Relaxed structures from a DFT study of interstitial N at the coincidence interface of Al-terminated θ-CuAl2(001) with two sheets of graphene

They can include metastable forms and reference structures, such as a clean host or a free molecule. Learned potentials proposed many of the starting structures, and made any amorphous part.

A slab (Al60C80Cu30N), relaxed in r2SCAN+rVV10 with the first 58 atoms held:
171
Lattice="5.9905 5.9905 0 -11.981 5.9905 0 0 0 29.23" pbc="T T F"
C -1.664 1.918 9.841
C -3.055 2.309 9.832
C 0.729 2.502 9.838
C -0.66 2.914 9.816
C -5.859 3.106 9.823
C -1.061 4.307 9.814
C -2.451 4.716 9.832
C -7.655 4.902 9.823
C 1.332 4.911 9.85
C -9.041 5.315 9.835
C -0.06 5.302 9.836
C -5.254 5.507 9.826
C 3.722 5.499 9.838
C 2.335 5.91 9.822
C -11.84 6.102 9.85
C -2.864 6.102 9.829
C -4.254 6.506 9.815
C -9.45 6.704 9.817
C -10.842 7.105 9.822
C 1.934 7.302 9.817
C -8.452 7.706 9.832
C 0.545 7.71 9.835
C -4.659 7.897 9.829
C -6.044 8.309 9.832
C -2.257 8.504 9.838
C -8.843 9.097 9.841
C -1.26 9.5 9.814
C -6.454 9.7 9.814
C -7.846 10.1 9.816
C -5.459 10.701 9.836
C 1.737 3.51 9.893
C -3.456 3.708 9.882
C -4.858 4.113 9.86
C -6.648 5.902 9.86
C 4.729 6.506 9.893
C -0.46 6.701 9.895
C -1.862 7.109 9.878
C -7.053 7.305 9.882
C -3.652 8.898 9.878
C -4.059 10.301 9.895
Cu -1.098 0.675 12.141
Cu 1.895 3.673 12.141
Cu -3.961 3.789 12.129
Cu -6.971 6.799 12.129
Cu -0.973 6.787 12.128
Cu -3.974 9.788 12.128
Al -3.086 1.701 13.387
Al -0.11 2.755 13.391
Al -7.935 4.728 13.38
Al -1.942 4.727 13.384
Al 3.975 4.66 13.391
Al -10.982 5.792 13.383
Al -4.933 5.828 13.38
Al 1.022 5.769 13.383
Al -9.06 7.675 13.387
Al -3.03 7.73 13.375
Al -6.034 8.819 13.384
Al -0.043 8.815 13.38
C 1.114 1.216 6.484
C -0.279 1.619 6.485
C 2.117 2.218 6.485
C -3.079 2.414 6.485
C -4.472 2.817 6.485
C -0.683 3.013 6.484
C -2.076 3.417 6.484
C 1.713 3.612 6.486
C 0.32 4.015 6.485
C -4.876 4.211 6.486
C 4.11 4.211 6.484
C -6.269 4.614 6.485
C 2.716 4.615 6.485
C -2.48 4.81 6.485
C -3.873 5.214 6.485
C 5.112 5.214 6.486
C -9.069 5.409 6.485
C -0.084 5.409 6.486
C -10.463 5.813 6.484
C -1.477 5.813 6.486
C -6.673 6.008 6.486
C 2.312 6.008 6.484
C -8.066 6.412 6.485
C 0.919 6.412 6.485
C -4.277 6.607 6.485
C 4.709 6.607 6.487
C -5.67 7.011 6.485
C 3.315 7.011 6.485
C -1.881 7.206 6.487
C -3.274 7.61 6.487
C -8.47 7.805 6.485
C 0.515 7.805 6.485
C -0.878 8.209 6.486
C -6.074 8.404 6.485
C -7.467 8.808 6.484
C -3.678 9.003 6.487
C -5.071 9.407 6.486
C -1.282 9.602 6.485
C -2.675 10.006 6.486
C -5.475 10.801 6.485
Cu -1.038 0.729 14.522
Cu 1.948 3.732 14.523
Cu -3.995 3.765 14.494
Cu -6.996 6.765 14.493
Cu -1.003 6.762 14.506
Cu -3.999 9.756 14.506
Al 1.016 1.696 15.726
Al -1.961 2.787 15.706
Al -6.053 4.711 15.682
Al -0.077 4.703 15.723
Al -9.05 5.808 15.706
Al -3.052 5.814 15.707
Al 2.914 5.782 15.725
Al -4.948 7.707 15.707
Al 1.039 7.698 15.707
Al -7.975 8.796 15.704
Al -1.953 8.805 15.716
Al -6.066 10.684 15.721
Cu -1.022 0.746 16.93
Cu 1.964 3.748 16.931
Cu -4.003 3.755 16.882
Cu -7.005 6.759 16.881
Cu -1.008 6.754 16.908
Cu -4.008 9.753 16.909
Al -3.047 1.711 18.088
Al -0.054 2.769 18.129
Al -7.967 4.713 18.084
Al -1.961 4.72 18.074
Al 3.988 4.72 18.127
Al -10.971 5.775 18.118
Al -4.975 5.788 18.056
Al 1.006 5.784 18.114
Al -9.053 7.713 18.086
Al -3.03 7.73 18.104
Al -6.043 8.801 18.072
Al -0.057 8.785 18.081
Cu -1.017 0.743 19.341
Cu -4.001 3.75 19.253
Cu 1.961 3.754 19.341
Cu -7.012 6.762 19.254
Cu -1.026 6.757 19.319
Cu -4.006 9.736 19.321
Al -1.953 2.81 20.446
Al -6.067 4.697 20.415
Al -3.085 5.793 20.407
Al -4.968 7.678 20.405
Al -7.949 8.805 20.449
Al 1.038 1.697 20.521
Al -0.087 4.733 20.502
Al -9.028 5.76 20.466
Al 2.916 5.809 20.52
Al 0.988 7.723 20.464
Al -1.963 8.797 20.53
Al -6.033 10.679 20.501
Cu -4.034 3.75 21.65
Cu -7.008 6.727 21.654
Cu -1.004 0.75 21.804
Cu 1.968 3.765 21.805
Cu -1.089 6.781 21.805
Cu -3.978 9.674 21.804
Al -3.086 1.748 22.716
Al -0.184 2.911 22.702
Al 4.127 4.596 22.706
Al -2.078 4.715 22.744
Al -10.858 5.813 22.73
Al 1.045 5.888 22.729
Al -3.416 7.356 22.665
Al -9.014 7.678 22.721
Al -6.05 8.693 22.741
Al -8.021 4.769 22.846
Al 0.008 8.717 22.851
Al -5.326 5.421 23.035
N -6.55 4.201 23.77

A slab (Al60C80Cu30N), relaxed in r2SCAN+rVV10 with the first 58 atoms held:
171
Lattice="5.9905 5.9905 0 -11.981 5.9905 0 0 0 29.23" pbc="T T F"
C -1.664 1.918 9.841
C -3.055 2.309 9.832
C 0.729 2.502 9.838
C -0.66 2.914 9.816
C -5.859 3.106 9.823
C -1.061 4.307 9.814
C -2.451 4.716 9.832
C -7.655 4.902 9.823
C 1.332 4.911 9.85
C -9.041 5.315 9.835
C -0.06 5.302 9.836
C -5.254 5.507 9.826
C 3.722 5.499 9.838
C 2.335 5.91 9.822
C -11.84 6.102 9.85
C -2.864 6.102 9.829
C -4.254 6.506 9.815
C -9.45 6.704 9.817
C -10.842 7.105 9.822
C 1.934 7.302 9.817
C -8.452 7.706 9.832
C 0.545 7.71 9.835
C -4.659 7.897 9.829
C -6.044 8.309 9.832
C -2.257 8.504 9.838
C -8.843 9.097 9.841
C -1.26 9.5 9.814
C -6.454 9.7 9.814
C -7.846 10.1 9.816
C -5.459 10.701 9.836
C 1.737 3.51 9.893
C -3.456 3.708 9.882
C -4.858 4.113 9.86
C -6.648 5.902 9.86
C 4.729 6.506 9.893
C -0.46 6.701 9.895
C -1.862 7.109 9.878
C -7.053 7.305 9.882
C -3.652 8.898 9.878
C -4.059 10.301 9.895
Cu -1.098 0.675 12.141
Cu 1.895 3.673 12.141
Cu -3.961 3.789 12.129
Cu -6.971 6.799 12.129
Cu -0.973 6.787 12.128
Cu -3.974 9.788 12.128
Al -3.086 1.701 13.387
Al -0.11 2.755 13.391
Al -7.935 4.728 13.38
Al -1.942 4.727 13.384
Al 3.975 4.66 13.391
Al -10.982 5.792 13.383
Al -4.933 5.828 13.38
Al 1.022 5.769 13.383
Al -9.06 7.675 13.387
Al -3.03 7.73 13.375
Al -6.034 8.819 13.384
Al -0.043 8.815 13.38
C -0.206 1.569 6.488
C -3.006 2.363 6.488
C -4.399 2.767 6.488
C -0.61 2.962 6.487
C -2.003 3.366 6.487
C 1.786 3.561 6.489
C 0.393 3.965 6.488
C -4.803 4.16 6.488
C -6.196 4.564 6.488
C 2.789 4.564 6.488
C -2.407 4.76 6.488
C -3.8 5.163 6.488
C -8.996 5.359 6.487
C -0.01 5.359 6.488
C -10.39 5.762 6.487
C -1.404 5.762 6.489
C -6.6 5.958 6.488
C 2.386 5.958 6.487
C -7.993 6.361 6.488
C 0.992 6.361 6.487
C -4.204 6.557 6.488
C 4.782 6.557 6.489
C -5.597 6.96 6.488
C 3.388 6.96 6.488
C -10.793 7.156 6.487
C -1.808 7.156 6.49
C -3.201 7.559 6.489
C -8.397 7.755 6.488
C 0.589 7.755 6.488
C -9.791 8.158 6.488
C -0.805 8.158 6.488
C -6.001 8.354 6.488
C -7.394 8.757 6.487
C -3.605 8.953 6.49
C -4.998 9.356 6.489
C -1.209 9.552 6.487
C -2.602 9.955 6.488
C -7.798 10.151 6.487
C -5.402 10.75 6.488
C -6.795 11.153 6.488
Cu -1.042 0.732 14.503
Cu 1.951 3.73 14.503
Cu -3.999 3.769 14.508
Cu -6.993 6.758 14.504
Cu -1.009 6.764 14.512
Cu -3.994 9.754 14.511
Al 1.022 1.683 15.698
Al -1.974 2.802 15.707
Al -6.046 4.713 15.703
Al -0.085 4.708 15.715
Al -9.039 5.799 15.715
Al -3.06 5.811 15.718
Al 2.898 5.8 15.7
Al -4.954 7.707 15.707
Al 1.023 7.718 15.725
Al -7.956 8.787 15.697
Al -1.954 8.802 15.725
Al -6.06 10.68 15.709
Cu -1.029 0.755 16.885
Cu 1.964 3.744 16.882
Cu -4.013 3.768 16.921
Cu -6.995 6.744 16.911
Cu -1.023 6.757 16.924
Cu -4.001 9.741 16.917
Al -3.062 1.727 18.088
Al -0.079 2.803 18.056
Al -7.968 4.717 18.119
Al -1.997 4.737 18.125
Al 3.998 4.717 18.063
Al -10.966 5.779 18.071
Al -4.978 5.788 18.11
Al 1.01 5.795 18.085
Al -9.035 7.705 18.062
Al -3.05 7.717 18.114
Al -6.031 8.772 18.106
Al -0.045 8.778 18.129
Cu -1.019 0.769 19.261
Cu 1.96 3.747 19.255
Cu -4.02 3.76 19.334
Cu -7.009 6.757 19.318
Cu -1.023 6.761 19.334
Cu -4.021 9.745 19.325
Al 1.035 1.695 20.409
Al 2.929 5.793 20.434
Al -7.974 8.82 20.405
Al -6.085 10.713 20.416
Al -1.974 2.801 20.464
Al -6.078 4.724 20.493
Al -0.062 4.725 20.463
Al -9.059 5.798 20.473
Al -3.072 5.81 20.507
Al 1.054 7.67 20.499
Al -1.991 8.809 20.5
Al -4.994 7.731 20.559
Cu -1.019 0.768 21.672
Cu 1.969 3.752 21.66
Cu -4.021 3.725 21.801
Cu -7.024 6.817 21.786
Cu -0.991 6.761 21.804
Cu -4.086 9.755 21.794
Al -0.046 2.786 22.693
Al -1.909 4.649 22.73
Al -4.944 5.828 22.743
Al -10.966 5.86 22.705
Al -9.114 7.721 22.704
Al -3.107 7.675 22.743
Al -0.184 8.909 22.702
Al -6.42 9.146 22.669
Al -3.01 1.747 22.818
Al -8.011 4.754 22.763
Al 0.96 5.702 22.844
Al 3.655 5.066 23.045
N 2.423 6.283 23.773

A slab (Al60C80Cu30N), relaxed in r2SCAN+rVV10 with the first 58 atoms held:
171
Lattice="5.9905 5.9905 0 -11.981 5.9905 0 0 0 29.23" pbc="T T F"
C -1.664 1.918 9.841
C -3.055 2.309 9.832
C 0.729 2.502 9.838
C -0.66 2.914 9.816
C -5.859 3.106 9.823
C -1.061 4.307 9.814
C -2.451 4.716 9.832
C -7.655 4.902 9.823
C 1.332 4.911 9.85
C -9.041 5.315 9.835
C -0.06 5.302 9.836
C -5.254 5.507 9.826
C 3.722 5.499 9.838
C 2.335 5.91 9.822
C -11.84 6.102 9.85
C -2.864 6.102 9.829
C -4.254 6.506 9.815
C -9.45 6.704 9.817
C -10.842 7.105 9.822
C 1.934 7.302 9.817
C -8.452 7.706 9.832
C 0.545 7.71 9.835
C -4.659 7.897 9.829
C -6.044 8.309 9.832
C -2.257 8.504 9.838
C -8.843 9.097 9.841
C -1.26 9.5 9.814
C -6.454 9.7 9.814
C -7.846 10.1 9.816
C -5.459 10.701 9.836
C 1.737 3.51 9.893
C -3.456 3.708 9.882
C -4.858 4.113 9.86
C -6.648 5.902 9.86
C 4.729 6.506 9.893
C -0.46 6.701 9.895
C -1.862 7.109 9.878
C -7.053 7.305 9.882
C -3.652 8.898 9.878
C -4.059 10.301 9.895
Cu -1.098 0.675 12.141
Cu 1.895 3.673 12.141
Cu -3.961 3.789 12.129
Cu -6.971 6.799 12.129
Cu -0.973 6.787 12.128
Cu -3.974 9.788 12.128
Al -3.086 1.701 13.387
Al -0.11 2.755 13.391
Al -7.935 4.728 13.38
Al -1.942 4.727 13.384
Al 3.975 4.66 13.391
Al -10.982 5.792 13.383
Al -4.933 5.828 13.38
Al 1.022 5.769 13.383
Al -9.06 7.675 13.387
Al -3.03 7.73 13.375
Al -6.034 8.819 13.384
Al -0.043 8.815 13.38
N -6.979 9.168 4.962
C -7.519 8.628 6.186
C -6.438 9.71 6.183
C 0.102 0.102 6.548
C -1.691 1.889 6.538
C 2.088 2.088 6.547
C -4.485 2.675 6.526
C -5.874 3.076 6.534
C 3.066 3.088 6.463
C -2.093 3.282 6.535
C -3.482 3.682 6.526
C 0.302 3.881 6.537
C -1.091 4.283 6.533
C -6.276 4.469 6.537
C 2.692 4.473 6.467
C 1.308 4.88 6.51
C -3.882 5.071 6.515
C 5.092 5.115 6.463
C -5.277 5.474 6.51
C 3.708 5.489 6.466
C -10.468 5.68 6.55
C -1.492 5.673 6.525
C -2.88 6.073 6.514
C -8.069 6.255 6.548
C 0.904 6.275 6.516
C -9.48 6.668 6.548
C -0.485 6.675 6.527
C -5.684 6.859 6.467
C 3.3 6.874 6.509
C -7.069 7.233 6.465
C 1.906 7.277 6.514
C -3.284 7.468 6.509
C -4.668 7.875 6.465
C -0.885 8.065 6.536
C -2.278 8.467 6.538
C -5.043 9.26 6.463
C -4.065 10.26 6.549
C -0.302 1.491 6.564
C 0.699 2.492 6.563
C -7.665 4.866 6.563
C -2.676 9.855 6.564
Cu -1.041 0.731 14.516
Cu 1.951 3.73 14.518
Cu -3.998 3.766 14.505
Cu -6.995 6.763 14.503
Cu -1.005 6.763 14.509
Cu -3.997 9.755 14.509
Al 1.016 1.689 15.717
Al -1.968 2.795 15.707
Al -6.048 4.715 15.696
Al -0.078 4.702 15.717
Al -9.046 5.807 15.709
Al -3.055 5.809 15.71
Al 2.909 5.786 15.717
Al -4.951 7.705 15.709
Al 1.036 7.705 15.71
Al -7.963 8.791 15.706
Al -1.952 8.804 15.715
Al -6.062 10.686 15.715
Cu -1.028 0.75 16.913
Cu 1.969 3.743 16.915
Cu -4.008 3.759 16.907
Cu -7.002 6.753 16.904
Cu -1.011 6.753 16.91
Cu -4.007 9.749 16.909
Al -3.048 1.724 18.092
Al -0.058 2.782 18.101
Al -7.97 4.723 18.093
Al -1.979 4.723 18.095
Al 4.001 4.714 18.1
Al -10.973 5.782 18.092
Al -4.976 5.785 18.087
Al 1.011 5.781 18.094
Al -9.035 7.713 18.091
Al -3.042 7.718 18.089
Al -6.038 8.78 18.093
Al -0.048 8.781 18.094
Cu -1.018 0.754 19.31
Cu -4.01 3.755 19.303
Cu 1.975 3.752 19.311
Cu -7.006 6.751 19.302
Cu -1.016 6.751 19.307
Cu -4.01 9.745 19.307
Al 1.03 1.705 20.477
Al -1.961 2.805 20.471
Al -6.063 4.702 20.465
Al -0.074 4.703 20.475
Al -9.055 5.803 20.471
Al -3.065 5.802 20.472
Al 2.925 5.801 20.478
Al -4.958 7.695 20.47
Al 1.032 7.697 20.473
Al -7.952 8.796 20.47
Al -1.961 8.797 20.475
Al -6.061 10.69 20.474
Cu -4.012 3.753 21.748
Cu -7.008 6.749 21.748
Cu -1.014 0.757 21.758
Cu 1.978 3.755 21.756
Cu -1.018 6.75 21.756
Cu -4.011 9.743 21.752
Al -3.09 1.685 22.718
Al -0.099 2.834 22.719
Al -7.929 4.68 22.719
Al -1.94 4.676 22.718
Al 4.058 4.67 22.719
Al -10.913 5.827 22.716
Al -4.939 5.818 22.717
Al 1.062 5.832 22.716
Al -9.079 7.676 22.718
Al -3.103 7.664 22.713
Al -6.082 8.816 22.72
Al -0.097 8.827 22.717

A slab (Al60C80Cu30), relaxed in r2SCAN+rVV10 with the first 58 atoms held:
170
Lattice="5.9905 5.9905 0 -11.981 5.9905 0 0 0 29.23" pbc="T T F"
C -1.664 1.918 9.841
C -3.055 2.309 9.832
C 0.729 2.502 9.838
C -0.66 2.914 9.816
C -5.859 3.106 9.823
C -1.061 4.307 9.814
C -2.451 4.716 9.832
C -7.655 4.902 9.823
C 1.332 4.911 9.85
C -9.041 5.315 9.835
C -0.06 5.302 9.836
C -5.254 5.507 9.826
C 3.722 5.499 9.838
C 2.335 5.91 9.822
C -11.84 6.102 9.85
C -2.864 6.102 9.829
C -4.254 6.506 9.815
C -9.45 6.704 9.817
C -10.842 7.105 9.822
C 1.934 7.302 9.817
C -8.452 7.706 9.832
C 0.545 7.71 9.835
C -4.659 7.897 9.829
C -6.044 8.309 9.832
C -2.257 8.504 9.838
C -8.843 9.097 9.841
C -1.26 9.5 9.814
C -6.454 9.7 9.814
C -7.846 10.1 9.816
C -5.459 10.701 9.836
C 1.737 3.51 9.893
C -3.456 3.708 9.882
C -4.858 4.113 9.86
C -6.648 5.902 9.86
C 4.729 6.506 9.893
C -0.46 6.701 9.895
C -1.862 7.109 9.878
C -7.053 7.305 9.882
C -3.652 8.898 9.878
C -4.059 10.301 9.895
Cu -1.098 0.675 12.141
Cu 1.895 3.673 12.141
Cu -3.961 3.789 12.129
Cu -6.971 6.799 12.129
Cu -0.973 6.787 12.128
Cu -3.974 9.788 12.128
Al -3.086 1.701 13.387
Al -0.11 2.755 13.391
Al -7.935 4.728 13.38
Al -1.942 4.727 13.384
Al 3.975 4.66 13.391
Al -10.982 5.792 13.383
Al -4.933 5.828 13.38
Al 1.022 5.769 13.383
Al -9.06 7.675 13.387
Al -3.03 7.73 13.375
Al -6.034 8.819 13.384
Al -0.043 8.815 13.38
C -0.184 1.469 6.485
C -1.578 1.873 6.486
C 0.819 2.472 6.485
C -4.378 2.667 6.486
C -5.771 3.071 6.485
C -1.981 3.267 6.485
C -3.375 3.67 6.486
C 0.415 3.866 6.485
C -0.979 4.269 6.485
C -6.175 4.465 6.484
C 2.811 4.465 6.485
C -7.568 4.868 6.485
C 1.418 4.868 6.486
C -3.778 5.064 6.486
C -5.172 5.467 6.485
C 3.814 5.467 6.485
C -10.368 5.663 6.486
C -1.382 5.663 6.486
C -11.761 6.066 6.486
C -2.776 6.066 6.485
C -7.972 6.262 6.486
C 1.014 6.262 6.486
C -9.365 6.665 6.485
C -0.379 6.665 6.487
C -5.576 6.861 6.485
C 3.41 6.861 6.485
C -6.969 7.264 6.487
C 2.017 7.264 6.485
C -3.179 7.46 6.485
C -4.573 7.863 6.485
C -9.769 8.059 6.485
C -0.783 8.059 6.487
C -2.177 8.463 6.486
C -7.372 8.658 6.486
C -8.766 9.062 6.485
C -4.977 9.257 6.486
C -6.37 9.661 6.485
C -2.58 9.856 6.486
C -3.974 10.26 6.488
C -6.774 11.054 6.485
Cu -1.041 0.731 14.518
Cu 1.951 3.73 14.519
Cu -3.998 3.766 14.507
Cu -6.995 6.763 14.504
Cu -1.005 6.763 14.51
Cu -3.997 9.755 14.511
Al 1.015 1.69 15.718
Al -1.968 2.795 15.708
Al -6.048 4.715 15.696
Al -0.078 4.703 15.717
Al -9.046 5.807 15.709
Al -3.054 5.809 15.711
Al 2.909 5.786 15.718
Al -4.951 7.705 15.709
Al 1.036 7.705 15.711
Al -7.963 8.791 15.706
Al -1.952 8.804 15.715
Al -6.062 10.686 15.715
Cu -1.028 0.75 16.915
Cu 1.969 3.743 16.917
Cu -4.008 3.759 16.908
Cu -7.002 6.753 16.905
Cu -1.011 6.753 16.912
Cu -4.007 9.749 16.911
Al -3.048 1.724 18.093
Al -0.058 2.782 18.103
Al -7.969 4.723 18.094
Al -1.979 4.723 18.097
Al 4.001 4.714 18.101
Al -10.973 5.782 18.093
Al -4.976 5.785 18.088
Al 1.011 5.781 18.095
Al -9.035 7.713 18.092
Al -3.041 7.718 18.091
Al -6.038 8.781 18.093
Al -0.047 8.781 18.096
Cu -1.018 0.754 19.312
Cu -4.01 3.755 19.305
Cu 1.974 3.752 19.313
Cu -7.006 6.751 19.302
Cu -1.016 6.752 19.31
Cu -4.01 9.745 19.308
Al 1.031 1.705 20.479
Al -1.961 2.805 20.472
Al -6.064 4.702 20.466
Al -0.074 4.704 20.478
Al -9.054 5.804 20.47
Al -3.064 5.802 20.474
Al 2.926 5.801 20.479
Al -4.958 7.695 20.471
Al 1.032 7.697 20.476
Al -7.953 8.797 20.47
Al -1.961 8.797 20.476
Al -6.061 10.69 20.476
Cu -4.014 3.753 21.75
Cu -7.007 6.749 21.748
Cu -1.013 0.756 21.76
Cu 1.977 3.755 21.759
Cu -1.017 6.75 21.76
Cu -4.012 9.742 21.753
Al -3.085 1.689 22.722
Al -0.101 2.835 22.72
Al -7.934 4.684 22.722
Al -1.942 4.676 22.721
Al 4.057 4.67 22.721
Al -10.91 5.828 22.716
Al -4.939 5.818 22.718
Al 1.067 5.835 22.717
Al -9.076 7.677 22.72
Al -3.103 7.664 22.714
Al -6.083 8.816 22.721
Al -0.102 8.831 22.717

A slab (Al60C80Cu30N), relaxed in r2SCAN+rVV10 with the first 58 atoms held:
171
Lattice="5.9905 5.9905 0 -11.981 5.9905 0 0 0 29.23" pbc="T T F"
C -1.664 1.918 9.841
C -3.055 2.309 9.832
C 0.729 2.502 9.838
C -0.66 2.914 9.816
C -5.859 3.106 9.823
C -1.061 4.307 9.814
C -2.451 4.716 9.832
C -7.655 4.902 9.823
C 1.332 4.911 9.85
C -9.041 5.315 9.835
C -0.06 5.302 9.836
C -5.254 5.507 9.826
C 3.722 5.499 9.838
C 2.335 5.91 9.822
C -11.84 6.102 9.85
C -2.864 6.102 9.829
C -4.254 6.506 9.815
C -9.45 6.704 9.817
C -10.842 7.105 9.822
C 1.934 7.302 9.817
C -8.452 7.706 9.832
C 0.545 7.71 9.835
C -4.659 7.897 9.829
C -6.044 8.309 9.832
C -2.257 8.504 9.838
C -8.843 9.097 9.841
C -1.26 9.5 9.814
C -6.454 9.7 9.814
C -7.846 10.1 9.816
C -5.459 10.701 9.836
C 1.737 3.51 9.893
C -3.456 3.708 9.882
C -4.858 4.113 9.86
C -6.648 5.902 9.86
C 4.729 6.506 9.893
C -0.46 6.701 9.895
C -1.862 7.109 9.878
C -7.053 7.305 9.882
C -3.652 8.898 9.878
C -4.059 10.301 9.895
Cu -1.098 0.675 12.141
Cu 1.895 3.673 12.141
Cu -3.961 3.789 12.129
Cu -6.971 6.799 12.129
Cu -0.973 6.787 12.128
Cu -3.974 9.788 12.128
Al -3.086 1.701 13.387
Al -0.11 2.755 13.391
Al -7.935 4.728 13.38
Al -1.942 4.727 13.384
Al 3.975 4.66 13.391
Al -10.982 5.792 13.383
Al -4.933 5.828 13.38
Al 1.022 5.769 13.383
Al -9.06 7.675 13.387
Al -3.03 7.73 13.375
Al -6.034 8.819 13.384
Al -0.043 8.815 13.38
N -8.18 8.867 4.963
C 3.006 3.12 6.115
C -7.385 8.627 6.117
C 2.662 4.519 6.422
C 3.687 5.478 6.449
C -7.041 7.228 6.424
C -9.913 8.056 6.446
C -6.447 9.681 6.444
C -1.697 1.88 6.54
C 0.693 2.474 6.541
C -4.489 2.677 6.531
C -5.88 3.079 6.531
C -2.095 3.271 6.543
C -3.482 3.675 6.538
C 0.29 3.878 6.528
C -1.091 4.277 6.539
C -6.279 4.47 6.523
C -7.669 4.876 6.513
C 1.286 4.897 6.517
C -3.88 5.067 6.539
C -5.267 5.463 6.533
C -10.474 5.677 6.529
C -1.496 5.673 6.541
C -11.876 6.07 6.528
C -2.883 6.073 6.54
C -8.066 6.269 6.452
C 0.888 6.284 6.534
C -9.478 6.686 6.461
C -0.498 6.68 6.541
C -5.664 6.85 6.517
C 3.291 6.871 6.511
C 1.9 7.277 6.522
C -3.288 7.47 6.54
C -4.668 7.869 6.528
C -0.896 8.072 6.539
C -2.284 8.477 6.544
C -5.072 9.273 6.542
C -2.682 9.867 6.542
C -6.882 11.051 6.46
C -0.306 1.471 6.551
C -4.073 10.276 6.553
Cu -1.041 0.731 14.516
Cu 1.951 3.73 14.518
Cu -3.998 3.766 14.505
Cu -6.995 6.763 14.503
Cu -1.005 6.763 14.509
Cu -3.997 9.755 14.509
Al 1.016 1.69 15.717
Al -1.968 2.795 15.707
Al -6.048 4.715 15.696
Al -0.078 4.702 15.717
Al -9.046 5.807 15.709
Al -3.055 5.809 15.71
Al 2.909 5.786 15.718
Al -4.951 7.705 15.709
Al 1.036 7.705 15.71
Al -7.963 8.791 15.705
Al -1.952 8.804 15.714
Al -6.062 10.686 15.715
Cu -1.028 0.75 16.913
Cu 1.969 3.743 16.915
Cu -4.008 3.759 16.907
Cu -7.002 6.753 16.904
Cu -1.011 6.753 16.91
Cu -4.007 9.749 16.91
Al -3.048 1.724 18.092
Al -0.058 2.782 18.101
Al -7.97 4.723 18.093
Al -1.979 4.723 18.095
Al 4.001 4.714 18.1
Al -10.973 5.782 18.092
Al -4.976 5.785 18.087
Al 1.011 5.781 18.093
Al -9.035 7.712 18.091
Al -3.042 7.718 18.089
Al -6.038 8.78 18.093
Al -0.048 8.781 18.094
Cu -1.018 0.754 19.31
Cu -4.01 3.755 19.303
Cu 1.975 3.752 19.311
Cu -7.006 6.751 19.302
Cu -1.016 6.751 19.307
Cu -4.01 9.745 19.307
Al 1.03 1.705 20.477
Al -1.96 2.805 20.471
Al -6.063 4.702 20.465
Al -0.074 4.703 20.475
Al -9.055 5.803 20.471
Al -3.065 5.802 20.472
Al 2.925 5.801 20.477
Al -4.959 7.695 20.47
Al 1.032 7.697 20.473
Al -7.952 8.796 20.47
Al -1.961 8.797 20.475
Al -6.061 10.69 20.474
Cu -4.012 3.753 21.748
Cu -7.008 6.749 21.748
Cu -1.014 0.757 21.758
Cu 1.978 3.755 21.756
Cu -1.018 6.75 21.756
Cu -4.011 9.743 21.752
Al -3.09 1.685 22.718
Al -0.099 2.834 22.719
Al -7.929 4.679 22.719
Al -1.94 4.676 22.718
Al 4.058 4.67 22.719
Al -10.913 5.827 22.716
Al -4.939 5.818 22.717
Al 1.062 5.832 22.716
Al -9.079 7.676 22.718
Al -3.103 7.664 22.713
Al -6.083 8.816 22.72
Al -0.097 8.827 22.717
